Relaxed structures: F-43m BP(111)B on P63/mmc WS2(0001)

4 cells of BP(111)B on 4 of WS2(0001), with [01-1] along [11-20]; the film is strained by −1.1% and −1.1% in the plane and +0.4% along its normal. The learned potential PET-MAD placed the film on the substrate, for up to three pairs of terminations. DFT then relaxed up to 6 Å on each side of the interface, with the rest of the substrate held and the rest of the film rigid, and the same atoms of each slab alone.

The interface (36 B, 36 P, 32 S and 16 W atoms), relaxed in r2SCAN+rVV10:
120
Lattice="6.3348 0 0 -3.1674 5.4861 0 0 0 60.48" pbc="T T F"
S 1.585 0.913 7.266
S 4.752 0.913 7.266
S 0.001 3.656 7.266
S 3.169 3.656 7.266
W -0.001 1.827 8.827
W 3.167 1.827 8.827
W -1.584 4.57 8.827
W 1.583 4.57 8.827
S 1.584 0.914 10.39
S 4.751 0.914 10.39
S 0 3.657 10.39
S 3.168 3.657 10.39
S 0 1.829 13.442
S 3.167 1.829 13.442
S -1.584 4.572 13.442
S 1.584 4.572 13.442
W 1.584 0.914 15.004
W 4.751 0.914 15.004
W 0 3.657 15.004
W 3.167 3.657 15.004
S 0 1.829 16.566
S 3.167 1.829 16.566
S -1.584 4.572 16.566
S 1.584 4.572 16.566
S 1.584 0.914 19.652
S 4.751 0.914 19.652
S 0 3.657 19.652
S 3.167 3.657 19.652
W 0 1.829 21.214
W 3.167 1.829 21.214
W -1.584 4.572 21.214
W 1.584 4.572 21.214
S 1.584 0.914 22.776
S 4.751 0.914 22.776
S 0 3.657 22.776
S 3.167 3.657 22.776
S 0.013 1.837 25.841
S 3.193 1.836 25.841
S -1.564 4.569 25.841
S 1.603 4.576 25.87
W 1.603 0.918 27.389
W 4.77 0.938 27.419
W 0.003 3.652 27.419
W 3.204 3.652 27.419
S 1.604 4.576 28.948
S 0.03 1.827 28.982
S 3.176 1.827 28.983
S -1.564 4.588 28.983
B 1.608 4.576 30.967
P -1.559 2.748 31.799
P 1.609 2.834 31.99
P 0.1 5.447 31.991
P 3.117 5.447 31.99
B -0.023 1.861 32.546
B 3.241 1.861 32.547
B -1.559 4.52 32.547
B 1.609 4.576 32.92
P 0.029 1.832 34.561
P 3.192 1.832 34.561
P -1.557 4.579 34.561
P 1.61 4.576 34.764
B 1.61 0.919 35.245
B 4.778 0.943 35.28
B 0.006 3.65 35.28
B 3.215 3.65 35.28
P 1.611 0.919 37.234
P 4.779 0.919 37.234
P 0.027 3.662 37.234
P 3.195 3.662 37.234
B 0.027 0.004 37.896
B 3.195 0.004 37.896
B -1.556 2.748 37.896
B 1.611 2.748 37.896
P 0.027 0.004 39.857
P 3.195 0.004 39.857
P -1.556 2.747 39.857
P 1.611 2.747 39.857
B 0.027 1.833 40.519
B 3.195 1.833 40.519
B -1.556 4.576 40.519
B 1.611 4.576 40.519
P 0.027 1.833 42.48
P 3.195 1.833 42.48
P -1.556 4.576 42.48
P 1.611 4.576 42.48
B 1.611 0.919 43.142
B 4.778 0.919 43.142
B 0.027 3.662 43.142
B 3.195 3.662 43.142
P 1.611 0.919 45.103
P 4.779 0.919 45.103
P 0.027 3.662 45.103
P 3.195 3.662 45.103
B 0.027 0.004 45.765
B 3.195 0.004 45.765
B -1.556 2.748 45.765
B 1.611 2.748 45.765
P 0.027 0.004 47.725
P 3.195 0.004 47.725
P -1.556 2.747 47.725
P 1.611 2.747 47.725
B 0.027 1.833 48.388
B 3.195 1.833 48.388
B -1.556 4.576 48.388
B 1.611 4.576 48.388
P 0.025 1.838 50.343
P 3.202 1.838 50.342
P -1.553 4.573 50.341
P 1.615 4.578 50.363
B 1.614 0.921 50.956
B 4.781 0.93 51.012
B 0.023 3.659 51.01
B 3.207 3.659 51.01
P 1.61 0.926 52.995
P -0.052 3.622 53.048
P 3.272 3.628 53.048
P 4.775 1.014 53.051
B 1.612 2.805 53.233
B 0.068 5.471 53.235
B 3.15 5.476 53.235

The strained slab of F-43m BP(111)B alone (36 B and 36 P atoms), relaxed in r2SCAN+rVV10:
72
Lattice="6.3348 0 0 -3.1674 5.4861 0 0 0 35.84" pbc="T T F"
B 1.616 4.575 6.899
P -1.55 2.745 7.448
P 1.617 2.796 7.699
P 0.077 5.464 7.699
P 3.157 5.463 7.698
B -0.032 1.869 8.265
B 3.266 1.869 8.265
B -1.551 4.499 8.265
B 1.617 4.575 8.629
P 0.035 1.83 10.277
P 3.201 1.831 10.277
P -1.549 4.575 10.277
P 1.618 4.574 10.467
B 1.618 0.916 10.959
B 4.785 0.941 10.991
B 0.013 3.647 10.991
B 3.223 3.647 10.99
P 1.619 0.917 12.945
P 4.786 0.917 12.945
P 0.035 3.66 12.945
P 3.202 3.66 12.945
B 0.035 0.002 13.608
B 3.202 0.002 13.608
B -1.549 2.745 13.608
B 1.619 2.745 13.608
P 0.035 0.002 15.568
P 3.202 0.002 15.568
P -1.549 2.745 15.568
P 1.619 2.745 15.568
B 0.035 1.831 16.231
B 3.202 1.831 16.231
B -1.549 4.574 16.231
B 1.619 4.574 16.231
P 0.035 1.831 18.191
P 3.202 1.831 18.191
P -1.549 4.574 18.191
P 1.619 4.574 18.191
B 1.619 0.917 18.854
B 4.786 0.917 18.854
B 0.035 3.66 18.854
B 3.202 3.66 18.854
P 1.619 0.917 20.814
P 4.786 0.917 20.814
P 0.035 3.66 20.814
P 3.202 3.66 20.814
B 0.035 0.002 21.477
B 3.202 0.002 21.477
B -1.549 2.745 21.477
B 1.619 2.745 21.477
P 0.035 0.002 23.437
P 3.202 0.002 23.437
P -1.549 2.745 23.437
P 1.619 2.745 23.437
B 0.035 1.831 24.099
B 3.202 1.831 24.099
B -1.549 4.574 24.099
B 1.619 4.574 24.099
P 0.032 1.836 26.054
P 3.21 1.836 26.054
P -1.545 4.571 26.053
P 1.622 4.576 26.074
B 1.622 0.919 26.667
B 4.789 0.928 26.723
B 0.03 3.657 26.722
B 3.215 3.657 26.722
P 1.617 0.924 28.706
P 4.783 1.012 28.762
P -0.044 3.62 28.759
P 3.279 3.626 28.759
B 1.619 2.803 28.945
B 0.076 5.469 28.946
B 3.158 5.474 28.946

The interface (36 B, 36 P, 32 S and 16 W atoms), relaxed in r2SCAN+rVV10:
120
Lattice="6.3348 0 0 -3.1674 5.4861 0 0 0 61.44" pbc="T T F"
S 1.585 0.913 6.947
S 4.752 0.913 6.947
S 0.001 3.656 6.947
S 3.169 3.656 6.947
W -0.001 1.827 8.509
W 3.167 1.827 8.509
W -1.584 4.57 8.509
W 1.583 4.57 8.509
S 1.584 0.914 10.071
S 4.751 0.914 10.071
S 0 3.657 10.071
S 3.168 3.657 10.071
S 0 1.829 13.124
S 3.167 1.829 13.124
S -1.584 4.572 13.124
S 1.584 4.572 13.124
W 1.584 0.914 14.686
W 4.751 0.914 14.686
W 0 3.657 14.686
W 3.167 3.657 14.686
S 0 1.829 16.248
S 3.167 1.829 16.248
S -1.584 4.572 16.248
S 1.584 4.572 16.248
S 1.584 0.914 19.334
S 4.751 0.914 19.334
S 0 3.657 19.334
S 3.167 3.657 19.334
W 0 1.829 20.895
W 3.167 1.829 20.895
W -1.584 4.572 20.895
W 1.584 4.572 20.895
S 1.584 0.914 22.457
S 4.751 0.914 22.457
S 0 3.657 22.457
S 3.167 3.657 22.457
S 3.154 0.003 25.57
S 6.322 0.006 25.574
S 1.568 2.744 25.574
S 4.741 2.744 25.574
W -0.013 1.831 27.143
W 3.154 1.828 27.135
W -1.594 4.576 27.135
W 1.567 4.576 27.135
S 3.154 0.003 28.706
S 1.577 2.749 28.691
S 4.732 2.749 28.691
S 3.154 5.482 28.691
P 1.509 0.951 31.513
P 4.779 0.95 31.512
P -0.023 3.604 31.512
B 3.144 1.37 32.347
B -0.024 1.835 32.324
B -1.205 4.81 32.347
B 1.157 4.811 32.348
P -0.023 1.834 34.235
P 3.144 1.84 34.233
P -1.612 4.574 34.233
P 1.565 4.574 34.233
B 3.143 0.005 34.905
B 6.311 0.011 34.886
B 1.555 2.746 34.887
B 4.733 2.746 34.886
P 3.144 0.005 36.851
P 6.311 0.005 36.851
P 1.56 2.748 36.851
P 4.728 2.748 36.851
B 1.56 0.919 37.514
B 4.728 0.919 37.514
B -0.023 3.662 37.514
B 3.144 3.662 37.514
P 1.56 0.919 39.474
P 4.728 0.919 39.474
P -0.023 3.662 39.474
P 3.144 3.662 39.474
B -0.023 1.833 40.137
B 3.144 1.833 40.137
B -1.607 4.577 40.137
B 1.56 4.577 40.137
P -0.023 1.833 42.097
P 3.144 1.833 42.097
P -1.607 4.577 42.097
P 1.56 4.577 42.097
B 3.144 0.005 42.76
B 6.311 0.005 42.76
B 1.56 2.748 42.76
B 4.728 2.748 42.76
P 3.144 0.005 44.72
P 6.311 0.005 44.72
P 1.56 2.748 44.72
P 4.728 2.748 44.72
B 1.56 0.919 45.382
B 4.728 0.919 45.382
B -0.023 3.662 45.382
B 3.144 3.662 45.382
P 1.56 0.919 47.343
P 4.728 0.919 47.343
P -0.023 3.662 47.343
P 3.144 3.662 47.343
B -0.023 1.833 48.005
B 3.144 1.833 48.005
B -1.607 4.577 48.005
B 1.56 4.577 48.005
P 3.144 1.837 50.008
P -0.023 1.86 49.957
P -1.585 4.566 49.956
P 1.539 4.567 49.956
B 6.312 0.007 50.404
B 3.144 0.015 50.677
B 1.565 2.748 50.677
B 4.723 2.748 50.678
P 6.31 0.01 52.259
P 3.141 0.03 52.773
P 1.575 2.744 52.774
P 4.709 2.743 52.775
B -0.025 3.668 52.971
B 1.394 0.83 53.258
B 4.889 0.83 53.257
B 3.142 3.857 53.261
P 6.31 0.011 54.638

The strained slab of F-43m BP(111)B alone (36 B and 36 P atoms), relaxed in r2SCAN+rVV10:
72
Lattice="6.3348 0 0 -3.1674 5.4861 0 0 0 38.4" pbc="T T F"
P 1.486 0.958 7.698
P 4.787 0.958 7.697
P -0.031 3.585 7.697
B 3.136 1.389 8.511
B -0.031 1.834 8.55
B -1.229 4.799 8.511
B 1.167 4.8 8.511
P -0.031 1.834 10.444
P 3.136 1.849 10.409
P -1.628 4.569 10.408
P 1.565 4.569 10.409
B 3.136 0.005 11.067
B 6.303 0.008 11.078
B 1.55 2.747 11.078
B 4.722 2.747 11.078
P 3.136 0.005 13.037
P 6.304 0.005 13.037
P 1.552 2.748 13.037
P 4.72 2.748 13.037
B 1.552 0.919 13.699
B 4.72 0.919 13.699
B -0.031 3.662 13.699
B 3.136 3.662 13.699
P 1.553 0.919 15.66
P 4.72 0.919 15.66
P -0.031 3.662 15.66
P 3.136 3.662 15.66
B -0.031 1.833 16.322
B 3.136 1.833 16.322
B -1.615 4.577 16.322
B 1.552 4.577 16.322
P -0.031 1.833 18.283
P 3.136 1.833 18.283
P -1.615 4.577 18.283
P 1.552 4.577 18.283
B 3.136 0.005 18.945
B 6.303 0.005 18.945
B 1.552 2.748 18.945
B 4.72 2.748 18.945
P 3.136 0.005 20.905
P 6.304 0.005 20.905
P 1.552 2.748 20.905
P 4.72 2.748 20.905
B 1.552 0.919 21.568
B 4.72 0.919 21.568
B -0.031 3.662 21.568
B 3.136 3.662 21.568
P 1.553 0.919 23.528
P 4.72 0.919 23.528
P -0.031 3.662 23.528
P 3.136 3.662 23.528
B -0.031 1.833 24.191
B 3.136 1.833 24.191
B -1.615 4.577 24.191
B 1.552 4.577 24.191
P -0.031 1.86 26.142
P -1.593 4.566 26.141
P 1.531 4.567 26.142
P 3.136 1.837 26.194
B 6.304 0.007 26.589
B 3.136 0.015 26.863
B 1.558 2.748 26.862
B 4.715 2.748 26.863
P 6.302 0.01 28.444
P 3.133 0.03 28.959
P 1.567 2.744 28.959
P 4.701 2.743 28.961
B -0.033 3.668 29.156
B 1.386 0.83 29.443
B 4.881 0.83 29.443
B 3.135 3.857 29.447
P 6.302 0.011 30.823
